Relaxed surfaces of Cr3AlC2 (P63/mmc)

Miller indices refer to the conventional cell with roughly a = 2.9 Å, c = 17.4 Å. A slab's termination, or an adsorbate's site, needn't be the most stable one. Unless it was free, the lattice is the bulk crystal's, which may come from another functional.

A (10-10) slab with OH added as an adsorbate (Al12C24Cr36HO, net moment 22.7 μB), relaxed in RPBE with the first 48 atoms held:
74
Lattice="5.8019 0 0 0 17.5045 0 0 0 24.3293" pbc="T T F"
Al 0 4.376 6.029
Al 2.901 4.376 6.029
Cr 1.45 2.23 6.944
Cr 4.351 2.23 6.944
Cr 1.45 6.522 6.944
Cr 4.351 6.522 6.944
C 0 1.082 7.491
C 2.901 1.082 7.491
C 0 7.67 7.491
C 2.901 7.67 7.491
Cr 1.45 0.046 8.536
Cr 4.351 0.046 8.536
Al 1.45 4.376 8.487
Al 4.351 4.376 8.487
Cr 1.45 8.706 8.536
Cr 4.351 8.706 8.536
Cr 0 2.222 9.24
Cr 2.901 2.222 9.24
Cr 0 6.53 9.24
Cr 2.901 6.53 9.24
C 0 9.974 9.24
C 2.901 9.974 9.24
C 0 16.283 9.24
C 2.901 16.283 9.24
C 1.45 1.222 10.077
C 4.351 1.222 10.077
C 1.45 7.53 10.077
C 4.351 7.53 10.077
Cr 1.45 10.975 10.077
Cr 4.351 10.975 10.077
Cr 1.45 15.282 10.077
Cr 4.351 15.282 10.077
Cr 0 0 10.915
Cr 2.901 0 10.915
Al 0 4.376 10.915
Al 2.901 4.376 10.915
Cr 0 8.752 10.915
Cr 2.901 8.752 10.915
Al 0 13.128 10.915
Al 2.901 13.128 10.915
Cr 1.45 2.222 11.752
Cr 4.351 2.222 11.752
Cr 1.45 6.53 11.752
Cr 4.351 6.53 11.752
C 1.45 9.974 11.752
C 4.351 9.974 11.752
C 1.45 16.283 11.752
C 4.351 16.283 11.752
Cr 0 10.987 12.6
Cr 2.901 10.995 12.606
Cr 0 15.27 12.579
Cr 2.901 15.26 12.589
C 0 1.325 12.669
C 2.901 1.323 12.665
C 0 7.42 12.656
C 2.901 7.413 12.665
Cr 1.456 8.756 13.284
Cr 4.345 8.756 13.284
Cr 1.45 17.499 13.287
Cr 4.353 17.499 13.287
Al 1.431 13.121 13.356
Al 4.371 13.121 13.356
C -0.001 9.755 14.283
C 2.9 9.805 14.334
C 0 16.445 14.322
C 2.901 16.46 14.329
Cr 1.442 10.912 14.934
Cr 4.358 10.912 14.934
Cr 1.458 15.313 14.863
Cr 4.344 15.313 14.863
Al 2.901 13.231 15.737
Al 0 13.425 15.877
O 5.801 11.644 16.487
H 0.002 11.368 17.417

A (10-10) slab with OH added as an adsorbate (Al12C24Cr36HO, net moment 23.3 μB), relaxed in RPBE with the first 48 atoms held:
74
Lattice="5.8019 0 0 0 17.5045 0 0 0 24.3293" pbc="T T F"
Al 0 4.376 6.029
Al 2.901 4.376 6.029
Cr 1.45 2.23 6.944
Cr 4.351 2.23 6.944
Cr 1.45 6.522 6.944
Cr 4.351 6.522 6.944
C 0 1.082 7.491
C 2.901 1.082 7.491
C 0 7.67 7.491
C 2.901 7.67 7.491
Cr 1.45 0.046 8.536
Cr 4.351 0.046 8.536
Al 1.45 4.376 8.487
Al 4.351 4.376 8.487
Cr 1.45 8.706 8.536
Cr 4.351 8.706 8.536
Cr 0 2.222 9.24
Cr 2.901 2.222 9.24
Cr 0 6.53 9.24
Cr 2.901 6.53 9.24
C 0 9.974 9.24
C 2.901 9.974 9.24
C 0 16.283 9.24
C 2.901 16.283 9.24
C 1.45 1.222 10.077
C 4.351 1.222 10.077
C 1.45 7.53 10.077
C 4.351 7.53 10.077
Cr 1.45 10.975 10.077
Cr 4.351 10.975 10.077
Cr 1.45 15.282 10.077
Cr 4.351 15.282 10.077
Cr 0 0 10.915
Cr 2.901 0 10.915
Al 0 4.376 10.915
Al 2.901 4.376 10.915
Cr 0 8.752 10.915
Cr 2.901 8.752 10.915
Al 0 13.128 10.915
Al 2.901 13.128 10.915
Cr 1.45 2.222 11.752
Cr 4.351 2.222 11.752
Cr 1.45 6.53 11.752
Cr 4.351 6.53 11.752
C 1.45 9.974 11.752
C 4.351 9.974 11.752
C 1.45 16.283 11.752
C 4.351 16.283 11.752
Cr 0.001 10.996 12.593
Cr 2.902 10.989 12.597
Cr 2.898 15.27 12.579
Cr 5.8 15.26 12.586
C 2.898 1.325 12.668
C 5.799 1.323 12.665
C 0.005 7.418 12.664
C 2.905 7.42 12.663
Cr 4.363 8.748 13.284
Cr 1.464 8.761 13.291
Al 4.318 13.136 13.341
Cr 1.443 17.495 13.291
Cr 4.344 17.502 13.286
Al 1.453 13.111 13.372
C 0.039 9.794 14.327
C 2.932 9.788 14.311
C 2.879 16.444 14.321
C 5.784 16.454 14.327
Cr 4.41 10.946 14.853
Cr 1.419 15.294 14.858
Cr 4.33 15.319 14.869
Cr 1.488 10.909 14.962
Al 5.699 13.216 15.742
Al 2.887 13.366 15.898
O 2.357 11.792 16.739
H 2.98 11.283 17.286

A (10-10) slab with OH added as an adsorbate (Al12C24Cr36HO, net moment 23 μB), relaxed in RPBE with the first 48 atoms held:
74
Lattice="5.8019 0 0 0 17.5045 0 0 0 24.3293" pbc="T T F"
Al 0 4.376 6.029
Al 2.901 4.376 6.029
Cr 1.45 2.23 6.944
Cr 4.351 2.23 6.944
Cr 1.45 6.522 6.944
Cr 4.351 6.522 6.944
C 0 1.082 7.491
C 2.901 1.082 7.491
C 0 7.67 7.491
C 2.901 7.67 7.491
Cr 1.45 0.046 8.536
Cr 4.351 0.046 8.536
Al 1.45 4.376 8.487
Al 4.351 4.376 8.487
Cr 1.45 8.706 8.536
Cr 4.351 8.706 8.536
Cr 0 2.222 9.24
Cr 2.901 2.222 9.24
Cr 0 6.53 9.24
Cr 2.901 6.53 9.24
C 0 9.974 9.24
C 2.901 9.974 9.24
C 0 16.283 9.24
C 2.901 16.283 9.24
C 1.45 1.222 10.077
C 4.351 1.222 10.077
C 1.45 7.53 10.077
C 4.351 7.53 10.077
Cr 1.45 10.975 10.077
Cr 4.351 10.975 10.077
Cr 1.45 15.282 10.077
Cr 4.351 15.282 10.077
Cr 0 0 10.915
Cr 2.901 0 10.915
Al 0 4.376 10.915
Al 2.901 4.376 10.915
Cr 0 8.752 10.915
Cr 2.901 8.752 10.915
Al 0 13.128 10.915
Al 2.901 13.128 10.915
Cr 1.45 2.222 11.752
Cr 4.351 2.222 11.752
Cr 1.45 6.53 11.752
Cr 4.351 6.53 11.752
C 1.45 9.974 11.752
C 4.351 9.974 11.752
C 1.45 16.283 11.752
C 4.351 16.283 11.752
Cr 2.902 10.993 12.575
Cr 5.801 10.993 12.575
Cr 2.903 15.264 12.574
Cr 5.8 15.264 12.574
C 0 1.318 12.666
C 2.901 1.318 12.666
C 0 7.434 12.666
C 2.901 7.434 12.666
Cr 1.45 8.757 13.285
Cr 4.351 8.77 13.293
Cr 1.45 17.501 13.281
Cr 4.351 17.486 13.292
Al 1.45 13.13 13.428
Al 4.351 13.128 13.366
C 2.913 9.826 14.32
C 5.79 9.826 14.32
C 2.914 16.432 14.32
C 5.789 16.432 14.32
Cr 1.45 10.953 14.84
Cr 1.45 15.312 14.844
Cr 4.351 10.994 14.872
Cr 4.351 15.259 14.869
Al 0.014 13.123 15.938
Al 2.887 13.123 15.938
O 1.45 13.193 17.298
H 1.45 13.936 17.928

A (10-10) slab with CO added as an adsorbate (Al12C25Cr36O, net moment 22.2 μB), relaxed in RPBE with the first 48 atoms held:
74
Lattice="5.8019 0 0 0 17.5045 0 0 0 24.3293" pbc="T T F"
Al 0 4.376 6.029
Al 2.901 4.376 6.029
Cr 1.45 2.23 6.944
Cr 4.351 2.23 6.944
Cr 1.45 6.522 6.944
Cr 4.351 6.522 6.944
C 0 1.082 7.491
C 2.901 1.082 7.491
C 0 7.67 7.491
C 2.901 7.67 7.491
Cr 1.45 0.046 8.536
Cr 4.351 0.046 8.536
Al 1.45 4.376 8.487
Al 4.351 4.376 8.487
Cr 1.45 8.706 8.536
Cr 4.351 8.706 8.536
Cr 0 2.222 9.24
Cr 2.901 2.222 9.24
Cr 0 6.53 9.24
Cr 2.901 6.53 9.24
C 0 9.974 9.24
C 2.901 9.974 9.24
C 0 16.283 9.24
C 2.901 16.283 9.24
C 1.45 1.222 10.077
C 4.351 1.222 10.077
C 1.45 7.53 10.077
C 4.351 7.53 10.077
Cr 1.45 10.975 10.077
Cr 4.351 10.975 10.077
Cr 1.45 15.282 10.077
Cr 4.351 15.282 10.077
Cr 0 0 10.915
Cr 2.901 0 10.915
Al 0 4.376 10.915
Al 2.901 4.376 10.915
Cr 0 8.752 10.915
Cr 2.901 8.752 10.915
Al 0 13.128 10.915
Al 2.901 13.128 10.915
Cr 1.45 2.222 11.752
Cr 4.351 2.222 11.752
Cr 1.45 6.53 11.752
Cr 4.351 6.53 11.752
C 1.45 9.974 11.752
C 4.351 9.974 11.752
C 1.45 16.283 11.752
C 4.351 16.283 11.752
Cr 0.002 10.986 12.578
Cr 2.899 10.986 12.578
Cr 2.903 15.262 12.582
Cr 5.8 15.262 12.582
C 0 1.321 12.666
C 2.901 1.321 12.666
C 0.001 7.44 12.664
C 2.9 7.441 12.664
Cr 1.45 8.782 13.29
Cr 4.351 8.786 13.293
Al 1.45 13.124 13.319
Al 4.351 13.105 13.333
Cr 1.45 17.49 13.296
Cr 4.351 17.494 13.295
C 2.912 9.839 14.31
C 5.791 9.839 14.31
C 0.001 16.435 14.326
C 2.9 16.435 14.326
Cr 1.451 10.977 14.873
Cr 4.352 10.983 14.925
Cr 1.45 15.279 14.873
Cr 4.351 15.288 14.869
Al 2.904 13.145 15.753
Al 5.799 13.145 15.753
C 4.352 10.651 16.794
O 4.352 10.377 17.929
